Relaxed crystal structures

YNiBC (P4/nmm), relaxed in PBEsol:
{"group": "P4/nmm", "origin": 2, "cell": {"a": 3.545, "c": 7.489}, "sites": [["Y", "2c", 0.25, 0.25, 0.3337], ["Ni", "2a", 0.75, 0.25, 0], ["B", "2c", 0.25, 0.25, 0.8558], ["C", "2c", 0.25, 0.25, 0.656]]}
